Relaxed structures: Ga2S2Se

In Ga2S2Se, every Ga atom was replaced by Al or In. Each began in the structure of Ga2S2Se, and the atoms and the lattice relaxed within its symmetry.

Ga2S2Se (Imm2), relaxed in PBEsol (Quantum ESPRESSO):
{"group": "Imm2", "cell": {"a": 3.672, "b": 11.315, "c": 5.325}, "sites": [["Ga", "4d", 0, 0.1618, 0.0013], ["S", "4d", 0, 0.336, 0.2318], ["Se", "2a", 0, 0, 0.272]]}

Ga2S2Se (Imm2), relaxed in LDA (GPAW):
{"group": "Imm2", "cell": {"a": 3.653, "b": 11.189, "c": 5.268}, "sites": [["Ga", "4d", 0, 0.1616, 0.0017], ["S", "4d", 0, 0.3392, 0.2279], ["Se", "2a", 0, 0, 0.279]]}

In2S2Se (Imm2), relaxed in PBEsol (Quantum ESPRESSO):
{"group": "Imm2", "cell": {"a": 3.931, "b": 12.156, "c": 5.544}, "sites": [["In", "4d", 0, 0.159, 0.0029], ["S", "4d", 0, 0.3401, 0.22], ["Se", "2a", 0, 0, 0.2924]]}

Al2S2Se (Imm2), held on the lattice of Ga2S2Se, relaxed in PBEsol (Quantum ESPRESSO):
{"group": "Imm2", "cell": {"a": 3.672, "b": 11.316, "c": 5.327}, "sites": [["Al", "4d", 0, 0.1617, 0.0011], ["S", "4d", 0, 0.3312, 0.7618], ["Se", "2a", 0, 0, 0.736]]}

Al2S2Se (Imm2), held on the lattice of Ga2S2Se, relaxed in LDA (GPAW):
{"group": "Imm2", "cell": {"a": 3.653, "b": 11.188, "c": 5.267}, "sites": [["Al", "4d", 0, 0.1616, 0.0013], ["S", "4d", 0, 0.3329, 0.7637], ["Se", "2a", 0, 0, 0.7317]]}
